Relaxed structures from a DFT study of these cases:
- bulk wurtzite AlN; stress-free
- bulk fcc Pd; stress-free
- a shorted capacitor of wurtzite AlN (0001) between Pd(110) electrodes; 8 cation planes thick, fcc Pd strained to fit the film, abrupt single-domain model

They can include metastable forms, forms that only their symmetry keeps from distorting, and reference structures, such as a clean host or a free molecule. Many lattices were held, and may come from another functional. Learned potentials proposed many of the starting structures, and made any amorphous part.

A periodic stack of film and electrode (40 Al, 40 N and 28 Pd atoms), relaxed in r2SCAN+rVV10 with its third lattice vector free:
108
Lattice="0 5.3705 0 -7.7517 2.6853 0 1.5476 1.2767 30.1714" pbc="T T T"
Al -6.149 5.338 0.107
N -4.589 2.673 1.89
N -1.482 2.678 1.883
N -3.062 5.364 1.883
N 0.045 5.358 1.89
N -6.148 5.349 1.975
Al -1.502 0.886 2.457
Al -6.148 3.549 2.485
Al -3.042 3.571 2.456
Al 0.047 3.575 2.487
Al -4.592 6.261 2.487
N -1.497 0.885 4.367
N -6.147 3.558 4.385
N -3.045 3.57 4.366
N 0.05 3.572 4.386
N -4.591 6.257 4.386
Al -1.499 2.673 4.95
Al -6.147 5.357 4.943
Al -3.043 5.358 4.949
Al -4.592 2.674 4.955
Al 0.05 5.36 4.957
N -4.594 2.675 6.858
N -1.497 2.672 6.854
N -6.146 5.359 6.85
N -3.044 5.357 6.853
N 0.053 5.36 6.858
Al -6.146 3.57 7.427
Al -3.045 3.569 7.431
Al 0.055 3.568 7.425
Al -4.596 6.252 7.425
Al -1.497 6.254 7.43
N -6.145 3.57 9.332
N -3.044 3.57 9.334
N 0.056 3.569 9.33
N -4.595 6.253 9.33
N -1.496 6.254 9.333
Al -4.595 2.672 9.904
Al -1.494 2.674 9.906
Al -6.146 5.361 9.907
Al -3.046 5.361 9.909
Al 0.056 5.359 9.904
N -4.595 2.672 11.807
N -1.495 2.674 11.811
N -6.146 5.362 11.815
N -3.045 5.362 11.816
N 0.056 5.359 11.809
Al -6.143 3.568 12.381
Al -3.048 3.568 12.382
Al 0.052 3.571 12.389
Al -4.595 6.257 12.394
Al -1.49 6.256 12.389
N -6.137 3.569 14.281
N -3.053 3.569 14.281
N 0.046 3.574 14.296
N -4.595 6.259 14.308
N -1.483 6.258 14.295
Al -4.595 2.685 14.88
Al -1.512 2.681 14.87
Al -6.157 5.353 14.857
Al -3.032 5.354 14.857
Al 0.074 5.366 14.871
N -4.596 2.692 16.799
N -1.549 2.694 16.776
N -6.177 5.364 16.754
N -3.013 5.364 16.754
N 0.11 5.379 16.779
Al -4.595 6.219 17.284
Al 0.034 3.572 17.355
Al -1.474 6.26 17.354
Al -6.133 3.616 17.488
Al -3.057 3.616 17.487
Pd -4.589 7.665 19.318
Pd -0.688 2.258 19.395
Pd -0.748 4.944 19.395
Pd -4.589 4.955 19.43
Pd -6.541 3.624 20.694
Pd -2.641 3.625 20.699
Pd -6.521 6.311 20.728
Pd -2.666 6.314 20.735
Pd -4.596 7.663 22.119
Pd -0.723 2.285 22.173
Pd -4.593 4.97 22.185
Pd -0.708 4.973 22.172
Pd -2.656 3.628 23.561
Pd -6.534 6.31 23.566
Pd -2.657 6.311 23.57
Pd -6.528 8.997 23.567
Pd -0.73 2.276 24.995
Pd -4.593 4.963 24.982
Pd -0.707 4.964 24.994
Pd -4.594 7.649 24.962
Pd -2.687 3.591 26.394
Pd 1.249 3.628 26.378
Pd -2.689 6.314 26.378
Pd 1.258 6.275 26.393
Pd -0.617 2.242 27.681
Pd -0.816 4.929 27.683
Pd -4.594 4.952 27.682
Pd -4.595 7.637 27.904
N 0.018 2.153 29.647
N -1.469 4.838 29.646
N -6.076 7.526 29.627
N -3.126 7.525 29.627
N -4.6 4.847 29.713
Al -3.034 3.931 30.133
Al 0.103 3.95 30.132
Al -1.554 6.635 30.132
Al -6.167 9.302 30.132
